Relaxed structures: Mo2C on GaP(110)

The contact is strained to fit the semiconductor's face, in one or more orientations, and the learned potential PET-MAD chose the terminations. DFT then relaxed each cell, with the semiconductor's middle held.

A periodic cell with two interfaces (C16Ga24Mo35P28), relaxed in r2SCAN:
103
Lattice="0 5.45 0 -7.7075 0 0 1.3722 -0.1022 40.5613" pbc="T T T"
Ga -5.781 2.725 0
Ga -1.927 2.725 0
P -3.854 4.088 0
P 0 4.088 0
Ga -3.854 0 1.927
Ga 0 0 1.927
P -5.781 1.362 1.927
P -1.927 1.362 1.927
Ga -5.781 2.725 3.854
Ga -1.927 2.725 3.854
P -3.854 4.088 3.854
P 0 4.088 3.854
Ga -0.02 0.026 5.742
Ga -3.851 0.001 5.787
P -5.781 1.364 5.776
P -1.945 1.382 5.823
P -0.037 4.048 7.602
Ga -5.774 2.737 7.704
P -3.859 4.111 7.738
Ga -1.974 2.705 7.818
Ga -0.065 0.038 9.392
P -5.791 1.367 9.61
Ga -3.85 -0.009 9.706
P -1.931 1.471 9.881
P -0.35 4.136 11.282
Mo -7.205 1.852 11.578
P -3.888 3.882 11.597
Mo -2.042 2.59 12.323
Mo -6.021 4.46 12.457
C -2.838 0.906 13.149
Mo -4.738 1.956 13.237
Mo -0.855 0.05 13.34
C -6.589 0.935 13.254
Mo -3.496 4.629 14.029
Mo 0.277 2.725 14.23
C -1.665 3.641 14.163
C -5.506 3.657 14.247
Mo -6.222 0.005 15.086
Mo -2.359 1.826 15.069
Mo -4.923 2.667 16.002
Mo -1.104 4.593 15.985
Mo -3.77 0.025 16.924
C -5.69 0.93 16.932
C -1.833 0.933 16.92
Mo 0.071 1.854 16.903
C -4.519 3.657 17.811
C -0.652 3.657 17.82
Mo -2.563 2.724 17.861
Mo -6.417 4.595 17.856
Mo -1.4 -0.006 18.748
Mo -5.253 1.865 18.758
Mo -3.992 4.606 19.649
Mo -0.127 2.717 19.66
Mo -2.82 1.868 20.549
Mo -6.677 -0.008 20.563
C -4.732 0.937 20.589
C -0.876 0.931 20.591
Mo -5.462 2.73 21.509
C -3.552 3.651 21.469
C 0.308 3.658 21.488
Mo -1.612 4.593 21.524
Mo -4.262 -0.008 22.406
Mo -0.433 1.882 22.409
Mo -3.024 2.766 23.317
Mo 0.787 4.547 23.365
Mo -1.843 0.002 24.191
C -3.763 0.968 24.203
Mo -5.761 1.808 24.187
C 0.081 0.888 24.266
Mo -4.548 4.509 25.031
Mo -0.683 2.694 25.134
C -6.455 3.552 25.228
C -2.57 3.743 25.215
Mo -3.335 1.896 25.961
Mo 0.631 5.38 26.213
Mo -5.971 2.494 26.948
Mo -2.603 4.901 26.932
P -4.826 0.337 27.169
P -1.121 1.38 27.164
P -6.655 4.21 28.597
Ga -4.362 2.719 28.942
Ga -0.642 2.602 29.121
P -2.462 4.044 29.185
Ga -6.286 5.299 30.788
P -4.414 1.29 30.87
Ga -2.468 -0.031 31.038
P -0.49 1.231 30.989
Ga -4.412 2.612 32.839
P -6.31 3.995 32.792
Ga -0.518 2.634 32.877
P -2.476 3.971 32.888
P -4.404 1.259 34.773
P -0.543 1.257 34.788
Ga -6.324 5.343 34.757
Ga -2.477 5.348 34.794
Ga -4.408 2.623 36.708
Ga -0.555 2.623 36.708
P -6.335 3.985 36.708
P -2.482 3.985 36.708
P -4.408 1.26 38.634
P -0.555 1.26 38.634
Ga -6.335 5.348 38.634
Ga -2.482 5.348 38.634

A periodic cell with two interfaces (C24Ga42Mo56P45), relaxed in r2SCAN:
167
Lattice="0 5.45 0 -11.5612 0 0 4.2786 2.6784 43.4926" pbc="T T T"
Ga -9.634 2.725 0
Ga -5.781 2.725 0
Ga -1.927 2.725 0
P -7.707 4.088 0
P -3.854 4.088 0
P 0 4.088 0
P -9.634 1.363 1.927
P -5.781 1.363 1.927
P -1.927 1.363 1.927
Ga -7.707 5.45 1.927
Ga -3.854 5.45 1.927
Ga 0 5.45 1.927
Ga -9.634 2.725 3.854
Ga -5.781 2.725 3.854
Ga -1.927 2.725 3.854
P -7.707 4.088 3.854
P -3.854 4.088 3.854
P 0 4.088 3.854
P -1.922 1.331 5.731
P -9.611 1.37 5.793
P -5.799 1.369 5.787
Ga -7.707 5.42 5.835
Ga -3.871 5.468 5.765
Ga 0.027 5.462 5.769
Ga -1.927 2.741 7.581
Ga -9.629 2.733 7.728
Ga -5.771 2.75 7.704
P -3.836 4.068 7.657
P -0.006 4.052 7.658
P -7.702 4.105 7.84
P -1.918 1.374 9.457
P -9.739 1.312 9.593
P -5.643 1.342 9.569
Ga -3.76 5.387 9.575
Ga -0.079 5.382 9.561
Ga -7.67 5.488 9.854
Ga -1.902 2.06 11.648
Ga -5.101 2.115 11.701
Ga 1.122 2.146 11.682
P -3.436 4.694 11.89
P -0.483 4.732 11.874
P -6.414 4.647 11.963
P -9.18 4.66 12.025
P -7.736 1.931 12.063
Mo -3.421 2.947 13.591
Mo -0.558 3.022 13.646
Mo -4.87 5.53 13.613
Mo -1.979 5.64 13.595
Mo -7.745 5.64 13.746
Mo 0.893 5.58 13.661
Mo -9.138 2.925 13.762
Mo -6.399 2.993 13.785
C -3.447 1.133 14.798
C -9.255 1.108 14.933
C -4.819 3.853 14.869
C 0.895 3.864 14.885
Mo -1.936 2.068 15.937
Mo -4.839 2.07 16.042
Mo -3.415 4.812 16.029
Mo -0.599 4.808 15.996
Mo -7.728 2.075 16.071
Mo 0.912 2.107 16.064
Mo -9.226 4.801 16.096
Mo -6.334 4.772 16.05
C -6.31 1.116 17.238
C -0.572 1.127 17.217
C -1.969 3.837 17.203
C -7.745 3.854 17.25
Mo -9.218 2.9 18.403
Mo -3.446 2.904 18.36
Mo -0.571 2.891 18.43
Mo -4.83 5.629 18.378
Mo -1.952 5.603 18.437
Mo 0.923 5.622 18.376
Mo -6.334 2.893 18.454
Mo -7.732 5.622 18.461
C 0.912 3.846 19.584
C -4.846 3.85 19.591
C -9.239 6.561 19.605
C -3.435 6.58 19.589
Mo -1.948 2.071 20.748
Mo -6.343 4.788 20.746
Mo -7.744 2.077 20.756
Mo -4.845 2.075 20.802
Mo 0.938 2.081 20.816
Mo -9.237 4.781 20.804
Mo -3.442 4.798 20.805
Mo -0.561 4.798 20.752
C -1.957 3.843 21.96
C -7.755 3.854 21.971
C -6.343 6.567 21.953
C -0.537 6.573 21.97
Mo -9.222 2.896 23.144
Mo -3.457 2.902 23.099
Mo -4.847 5.61 23.096
Mo 0.954 5.613 23.136
Mo -6.351 2.894 23.171
Mo -0.536 2.915 23.185
Mo -7.734 5.627 23.194
Mo -1.939 5.626 23.155
C -4.88 3.847 24.305
C -3.437 6.571 24.285
C 0.943 3.848 24.358
C 2.341 6.555 24.361
Mo -1.929 2.054 25.425
Mo -4.855 2.039 25.496
Mo -7.756 2.056 25.537
Mo -6.323 4.776 25.513
Mo -3.455 4.772 25.485
Mo -0.52 4.809 25.506
Mo 0.957 2.057 25.594
Mo 2.329 4.764 25.59
C -1.95 3.831 26.607
C -6.345 6.58 26.716
C -0.581 6.568 26.732
C -7.745 3.831 26.753
Mo -3.538 2.969 27.605
Mo -0.506 2.96 27.825
Mo -4.807 5.631 27.762
Mo -6.235 2.953 27.859
Mo 2.282 3.048 27.927
Mo -2.004 5.49 27.889
Mo -7.665 5.519 28.037
Mo 0.874 5.642 27.983
P -3.536 4.378 29.556
P -6.033 4.617 29.638
P -0.651 4.609 29.64
P 2.341 4.719 29.711
Ga -3.355 7.112 29.689
Ga -7.659 2.088 29.847
Ga 0.767 2.101 29.902
Ga -1.356 5.342 31.872
Ga -5.484 5.38 31.882
P -3.41 6.586 31.93
Ga 2.362 5.395 32.018
P -7.342 6.833 32.037
P 0.488 6.808 32.065
Ga -3.422 2.667 33.754
P -5.362 4.025 33.813
P -1.483 4.018 33.82
Ga -7.291 2.712 33.941
P 2.357 4.05 33.924
Ga 0.445 2.71 33.952
P -3.424 6.786 35.733
Ga -5.33 5.399 35.751
Ga -1.518 5.401 35.752
Ga 2.358 5.426 35.825
P -7.265 6.756 35.815
P 0.418 6.755 35.822
Ga -7.266 2.684 37.723
Ga -3.426 2.67 37.695
Ga 0.416 2.686 37.726
P -5.342 4.048 37.697
P -1.51 4.048 37.698
P 2.356 4.032 37.723
Ga -5.356 5.403 39.639
Ga -1.502 5.403 39.639
Ga 2.352 5.403 39.639
P -7.283 6.766 39.639
P -3.429 6.766 39.639
P 0.425 6.766 39.639
Ga -7.283 2.678 41.566
Ga -3.429 2.678 41.566
Ga 0.425 2.678 41.566
P -5.356 4.041 41.566
P -1.502 4.041 41.566
P 2.352 4.041 41.566
